Relaxed structures: P-31m SrSb2O6(11-20) on P42/mnm MgF2(101)

1 cell of SrSb2O6(11-20) on 2 of MgF2(101), with [0001] along [10-1]; the film is strained by +2.8% and +0.2% in the plane and −0.7% along its normal. The learned potential PET-MAD placed the film on the substrate, for up to three pairs of terminations. DFT then relaxed up to 6 Å on each side of the interface, with the rest of the substrate held and the rest of the film rigid, and the same atoms of each slab alone.

The interface (64 F, 32 Mg, 42 O, 14 Sb and 7 Sr atoms), relaxed in r2SCAN+rVV10:
159
Lattice="0 5.495 0 -9.1727 0 0 0 0 51.84" pbc="T T F"
F -8.264 2.258 6.782
F -3.678 2.258 6.782
F -7.792 5.004 6.78
F -3.205 5.004 6.78
Mg -9.043 0.723 7.57
Mg -4.457 0.723 7.57
Mg -7.01 3.471 7.569
Mg -2.424 3.471 7.569
F -5.986 1.837 8.235
F -1.399 1.837 8.235
F -5.483 4.585 8.237
F -0.896 4.585 8.237
F -8.271 0.598 9.36
F -3.684 0.598 9.36
F -7.782 3.345 9.36
F -3.196 3.345 9.36
Mg -6.859 1.75 10.069
Mg -2.273 1.75 10.069
Mg -4.607 4.497 10.07
Mg -0.021 4.497 10.07
F -5.982 0.156 10.835
F -1.395 0.156 10.835
F -5.484 2.903 10.835
F -0.897 2.903 10.835
F -7.784 1.682 11.845
F -3.198 1.682 11.845
F -8.268 4.429 11.845
F -3.682 4.429 11.845
Mg -6.88 0.093 12.61
Mg -2.293 0.093 12.61
Mg -4.586 2.84 12.61
Mg 0 2.84 12.61
F -5.491 1.252 13.374
F -0.905 1.252 13.374
F -5.975 3.999 13.374
F -1.388 3.999 13.374
F -7.784 0.015 14.371
F -3.198 0.015 14.371
F -8.268 2.762 14.371
F -3.682 2.762 14.371
Mg -4.586 1.173 15.136
Mg 0 1.173 15.136
Mg -6.88 3.921 15.136
Mg -2.293 3.921 15.136
F -5.975 2.332 15.9
F -1.388 2.332 15.9
F -5.491 5.08 15.9
F -0.905 5.08 15.9
F -8.268 1.095 16.897
F -3.682 1.095 16.897
F -7.784 3.842 16.897
F -3.198 3.842 16.897
Mg -6.88 2.254 17.662
Mg -2.293 2.254 17.662
Mg -4.586 5.001 17.662
Mg 0 5.001 17.662
F -5.975 0.665 18.427
F -1.388 0.665 18.427
F -5.491 3.413 18.427
F -0.905 3.413 18.427
F -7.784 2.175 19.423
F -3.198 2.175 19.423
F -8.268 4.923 19.423
F -3.682 4.923 19.423
Mg -6.88 0.587 20.188
Mg -2.293 0.587 20.188
Mg -4.586 3.334 20.188
Mg 0 3.334 20.188
F -1.381 4.5 20.924
F -5.538 1.776 20.996
F -0.921 1.77 20.987
F -5.951 4.51 21.003
F -3.254 0.488 21.924
F -3.648 3.195 21.928
F -8.231 3.262 21.941
F -7.791 0.509 21.956
Mg -9.137 1.72 22.742
Mg -2.287 4.42 22.657
Mg -4.636 1.661 22.767
Mg -6.891 4.413 22.788
F -0.889 0.109 23.405
F -5.599 0.128 23.604
F -1.314 2.932 23.568
F -5.898 2.919 23.684
F -3.306 4.3 24.284
F -3.675 1.464 24.473
F -8.1 1.569 24.48
F -7.908 4.285 24.509
Mg -0.007 0.116 25.157
Mg -2.461 2.728 25.211
Mg -4.611 5.338 25.325
Mg -6.874 2.78 25.519
F -1.361 1.276 25.715
F -5.494 1.43 26.249
F -6.025 4.381 26.326
O -3.378 3.894 26.639
F -0.287 4.36 26.619
O -7.873 2.245 27.26
O -1.604 2.207 28.028
Sb -9.132 3.227 28.26
Sr -6.288 0.689 28.39
Sb -2.931 3.604 28.42
O -1.379 4.565 29.03
O -7.877 4.496 29.162
O -4.35 4.71 29.276
O -3.446 2.393 29.897
O -8.912 2.287 30.009
O -6.154 2.448 30.281
Sr -1.589 0.817 30.83
Sb -7.695 3.541 30.908
Sb -4.666 3.584 30.915
O -6.188 4.733 31.482
O -9.031 4.67 31.855
O -3.301 4.679 31.869
O -7.848 2.496 32.592
O -4.459 2.492 32.562
O -1.577 2.469 32.878
Sr -6.162 0.843 33.527
Sb -3.099 3.588 33.526
Sb -0.049 3.589 33.526
O -1.571 4.707 34.175
O -7.878 4.704 34.508
O -4.431 4.705 34.51
O -9.027 2.473 35.168
O -3.305 2.473 35.166
O -6.164 2.469 35.503
Sr -1.576 0.843 36.152
Sb -7.685 3.588 36.15
Sb -4.636 3.589 36.151
O -6.157 4.707 36.8
O -9.018 4.705 37.135
O -3.291 4.704 37.133
O -7.891 2.473 37.791
O -4.441 2.473 37.793
O -1.577 2.469 38.128
Sr -6.162 0.843 38.777
Sb -3.099 3.588 38.775
Sb -0.049 3.589 38.776
O -1.571 4.707 39.425
O -7.878 4.704 39.758
O -4.431 4.705 39.759
O -9.022 2.485 40.434
O -3.294 2.483 40.434
O -6.158 2.444 40.833
Sb -7.689 3.602 41.415
Sb -4.625 3.6 41.415
Sr -1.571 0.998 41.544
O -6.157 4.718 42.059
O -9.003 4.856 42.246
O -3.313 4.859 42.245
O -8.015 2.618 43.126
O -4.3 2.62 43.128
O -1.569 2.759 43.831
Sr -6.156 0.738 44.037
Sb -3.109 4.047 44.018
Sb -0.032 4.046 44.018
O -1.571 5.237 44.418
O -7.874 4.797 45.063
O -4.438 4.794 45.068

The strained slab of P-31m SrSb2O6(11-20) alone (42 O, 14 Sb and 7 Sr atoms), relaxed in r2SCAN+rVV10:
63
Lattice="0 5.495 0 -9.1727 0 0 0 0 32" pbc="T T F"
O -7.921 2.298 7.116
O -4.444 2.3 7.115
O -1.596 1.829 7.9
Sr -6.181 0.881 8.171
Sb -3.132 3.061 8.16
Sb -0.06 3.06 8.16
O -1.596 4.347 8.239
O -8.076 4.532 9.008
O -4.288 4.532 9.008
O -9.005 2.307 9.951
O -3.361 2.307 9.951
O -6.183 2.487 10.09
Sr -1.596 0.645 10.528
Sb -7.708 3.598 10.737
Sb -4.656 3.599 10.738
O -6.183 4.796 11.232
O -9.052 4.701 11.698
O -3.312 4.701 11.698
O -7.826 2.557 12.425
O -4.54 2.559 12.425
O -1.599 2.478 12.714
Sr -6.183 0.851 13.363
Sb -3.12 3.596 13.361
Sb -0.071 3.597 13.363
O -1.592 4.715 14.011
O -7.899 4.712 14.344
O -4.453 4.713 14.346
O -9.048 2.482 15.004
O -3.326 2.481 15.002
O -6.185 2.478 15.339
Sr -1.597 0.851 15.988
Sb -7.706 3.596 15.986
Sb -4.657 3.597 15.987
O -6.178 4.715 16.636
O -9.039 4.713 16.971
O -3.313 4.712 16.969
O -7.912 2.481 17.627
O -4.462 2.482 17.629
O -1.599 2.478 17.964
Sr -6.183 0.851 18.613
Sb -3.12 3.596 18.611
Sb -0.071 3.597 18.612
O -1.592 4.715 19.261
O -7.899 4.712 19.594
O -4.453 4.713 19.595
O -9.043 2.493 20.27
O -3.315 2.491 20.27
O -6.18 2.453 20.669
Sb -7.71 3.61 21.251
Sb -4.646 3.608 21.251
Sr -1.593 1.006 21.38
O -6.178 4.726 21.895
O -9.025 4.864 22.082
O -3.334 4.867 22.081
O -8.036 2.627 22.962
O -4.322 2.628 22.964
O -1.591 2.767 23.666
Sr -6.177 0.746 23.873
Sb -3.13 4.056 23.854
Sb -0.053 4.054 23.854
O -1.592 5.245 24.254
O -7.896 4.806 24.898
O -4.459 4.803 24.904
